Relaxed point defects in Gd4Al4O11 (Pm)

Each is one defect in a periodic cell, named by the atoms that it adds and removes. Nearby atoms may have rearranged, and its site needn't be the most stable one. Unless it was free, the lattice is the bulk crystal's, which may come from another functional.

One O vacancy (Al16Gd16O43), relaxed in r2SCAN:
75
Lattice="-10.486 0 0.0029 -5.2284 7.4154 -5.2969 0 -14.8308 0" pbc="T T T"
Gd -10.481 -0.002 -5.258
Gd -5.24 0.008 -5.277
Gd -10.486 -7.398 -5.231
Gd -5.236 -7.414 -5.245
Al -13.147 -5.562 -5.065
Al -7.882 -5.549 -5.059
O -13.482 -3.715 -5.08
O -8.258 -3.704 -5.127
Al -7.896 -1.861 -5.05
Al -13.143 1.867 -5.054
O -13.519 3.708 -5.132
O -8.266 3.704 -5.143
Al -13.141 5.547 -5.051
Al -7.895 5.549 -5.068
O -12.776 -7.409 -4.958
O -7.516 -7.415 -4.975
Al -13.134 -1.853 -5.045
O -12.773 0.007 -4.974
O -7.531 -0.003 -4.96
Al -7.905 1.86 -5.05
Gd -10.556 -3.711 -4.838
Gd -5.308 -3.694 -4.833
Gd -10.551 3.71 -4.848
Gd -5.322 3.702 -4.836
O -9.379 -9.008 -3.905
O -4.143 -9.009 -3.903
O -9.358 -5.826 -3.906
O -4.117 -5.817 -3.89
O -9.386 -1.591 -3.893
O -4.146 -1.577 -3.909
O -9.391 1.587 -3.9
O -4.15 1.588 -3.909
O -6.763 -9.561 -3.553
O -6.743 -5.269 -3.553
O -12.004 -9.559 -3.549
O -12.002 -2.127 -3.543
O -6.759 -2.138 -3.544
O -12.01 2.148 -3.545
O -6.772 2.141 -3.538
Gd -7.955 -7.411 -2.605
Gd -2.694 -7.421 -2.595
Gd -7.943 -0.001 -2.602
Gd -2.71 0.003 -2.601
Al -10.526 -9.289 -2.406
Al -5.289 -9.277 -2.401
O -10.89 -7.409 -2.36
Al -5.282 -5.55 -2.395
Al -10.544 -5.523 -2.422
Al -5.28 -1.855 -2.393
Al -10.537 -1.841 -2.398
Al -10.531 1.872 -2.398
Al -5.285 1.862 -2.401
O -5.662 -7.414 -2.342
O -10.904 0.01 -2.32
O -5.66 0.006 -2.321
Gd -7.858 -11.115 -2.205
Gd -2.629 -11.119 -2.211
Gd -7.856 -3.707 -2.214
Gd -2.594 -3.744 -2.243
O -9.041 -9.002 -1.261
O -3.806 -8.994 -1.257
O -9.051 -5.823 -1.27
O -3.806 -5.849 -1.257
O -9.043 -1.577 -1.263
O -3.797 -1.568 -1.265
O -9.038 1.586 -1.259
O -3.793 1.589 -1.267
O -6.42 -12.706 -0.882
O -1.168 -12.694 -0.898
O -6.427 -9.537 -0.9
O -1.177 -9.527 -0.903
O -6.425 -5.288 -0.901
O -1.192 -5.313 -0.896
O -6.424 -2.123 -0.897
O -1.169 -2.133 -0.904
